Relaxed structures from a DFT study of Rh on Hf's site in HfO2 (P21/c)

They can include metastable forms, forms that only their symmetry keeps from distorting, and reference structures, such as a clean host or a free molecule. Many lattices were held, and may come from another functional. Learned potentials proposed many of the starting structures, and made any amorphous part.

A supercell with the defect (47 Hf, 96 O and 1 Rh atoms, charge -3), relaxed in r2SCAN:
144
Lattice="-4.2489 10.3633 -5.2169 4.2489 10.3633 5.2169 11.0918 -5.1816 -5.2374" pbc="T T T"
O 5.927 6.669 -7.765
O 6.498 3.699 -7.657
O 6.708 9.081 -7.73
O 8.475 0.84 -7.044
O 3.303 6.007 -6.999
O 8.482 11.253 -7.029
Hf 5.143 4.99 -6.787
O 8.426 6.032 -6.798
Hf 5.095 10.137 -6.76
Hf 7.29 2.358 -6.34
Hf 2.189 7.541 -6.309
Hf 7.268 7.527 -6.331
O 9.043 3.398 -6.094
O -1.145 8.573 -6.106
O 9.005 -1.711 -6.028
O 3.901 3.48 -6.02
O 3.907 8.631 -6.031
O 9.023 8.648 -6.046
O 10.688 -3.852 -5.389
O 5.73 1.252 -5.352
O 10.847 1.259 -5.353
O 0.627 6.416 -5.333
O 5.714 6.418 -5.254
O 10.852 6.433 -5.348
O 0.617 11.624 -5.333
O 5.723 11.622 -5.348
O 10.847 11.565 -5.345
O 6.239 3.922 -5.089
O 1.127 9.11 -5.122
O 6.201 9.118 -5.115
Rh -3.115 10.571 -4.551
O 8.048 1.724 -4.412
O 2.918 6.914 -4.395
O 2.926 12.084 -4.417
O 8.028 12.084 -4.42
O 7.989 6.979 -4.329
O -2.206 12.324 -4.281
Hf 4.66 2.824 -4.152
Hf 9.77 2.812 -4.17
Hf 9.756 7.97 -4.155
Hf 9.811 -2.421 -4.091
Hf -0.463 8.009 -4.142
Hf 4.653 7.983 -4.136
Hf -0.454 13.205 -4.12
Hf 4.649 13.163 -4.146
Hf 9.758 13.186 -4.105
Hf 6.89 0.211 -3.71
Hf 11.989 0.226 -3.721
Hf 1.745 5.392 -3.684
Hf 6.864 5.406 -3.698
Hf 11.98 5.386 -3.72
Hf 1.734 10.571 -3.694
Hf 6.874 10.576 -3.717
Hf 11.989 10.563 -3.727
Hf 6.864 15.769 -3.696
O -1.55 9.589 -3.556
O 8.6 4.332 -3.456
O 8.601 -0.871 -3.42
O 3.477 4.322 -3.417
O 3.479 9.506 -3.428
O 8.598 9.506 -3.44
O 3.478 14.675 -3.434
O 8.547 14.686 -3.431
O 10.412 11.614 -2.759
O 5.334 1.338 -2.742
O 10.41 1.348 -2.746
O 0.179 6.514 -2.722
O 5.291 6.528 -2.694
O 10.403 6.494 -2.743
O 0.199 11.72 -2.715
O 5.306 11.693 -2.74
O 5.269 16.882 -2.733
O 5.804 -1.34 -2.514
O 0.677 3.824 -2.488
O 10.896 3.847 -2.518
O 5.784 3.852 -2.497
O 0.695 9.021 -2.52
O 5.793 9.027 -2.508
O 10.901 8.992 -2.519
O 0.689 14.221 -2.482
O 5.772 14.201 -2.506
O 2.629 0.968 -1.916
O 7.617 0.857 -1.8
O 7.596 6.018 -1.775
O 12.725 6.048 -1.83
O 2.493 6.06 -1.794
O 2.512 11.235 -1.811
O 7.619 11.224 -1.818
O 2.491 16.366 -1.791
Hf -1.03 10.188 -1.613
Hf 4.227 -0.219 -1.542
Hf -0.887 4.936 -1.509
Hf 4.22 4.976 -1.52
Hf 9.336 4.964 -1.539
Hf 9.349 10.138 -1.548
Hf 4.226 10.152 -1.538
Hf -0.9 15.327 -1.508
Hf 4.218 15.315 -1.52
Hf 6.432 2.37 -1.099
Hf 11.552 2.385 -1.099
Hf 11.576 7.544 -1.096
Hf 1.3 7.583 -1.095
Hf 6.434 7.555 -1.09
Hf 1.316 12.724 -1.077
Hf 6.464 12.747 -1.1
Hf 1.321 17.921 -1.094
Hf 1.369 2.315 -1.005
O 8.163 3.439 -0.838
O 3.075 3.479 -0.814
O 13.199 3.508 -0.802
O 8.161 8.624 -0.835
O 3.047 8.652 -0.817
O 3.055 13.803 -0.804
O 4.861 6.445 -0.101
O 9.969 6.438 -0.134
O 4.883 11.618 -0.127
O 0.148 19.275 0.032
O 0.245 3.949 0.118
O 5.396 3.945 0.103
O 10.447 3.932 0.102
O 0.241 9.104 0.109
O 5.366 9.11 0.088
O 10.468 9.113 0.093
O 0.263 14.258 0.119
O 5.363 14.276 0.118
O 2.059 6.943 0.807
O 7.175 6.915 0.814
O 12.257 6.929 0.818
O 2.089 12.058 0.803
O 7.205 12.081 0.759
O 2.073 17.265 0.805
Hf 3.791 8.001 1.083
Hf 8.913 7.988 1.072
Hf 3.808 13.151 1.102
Hf 6.004 5.401 1.528
Hf 6.023 10.592 1.507
O 2.678 4.427 1.774
O 2.622 9.49 1.817
O 7.748 9.499 1.766
O 2.619 14.65 1.801
O 4.447 6.543 2.504
O 4.465 11.666 2.486
O 4.972 9.038 2.687
Hf 3.396 10.139 3.723
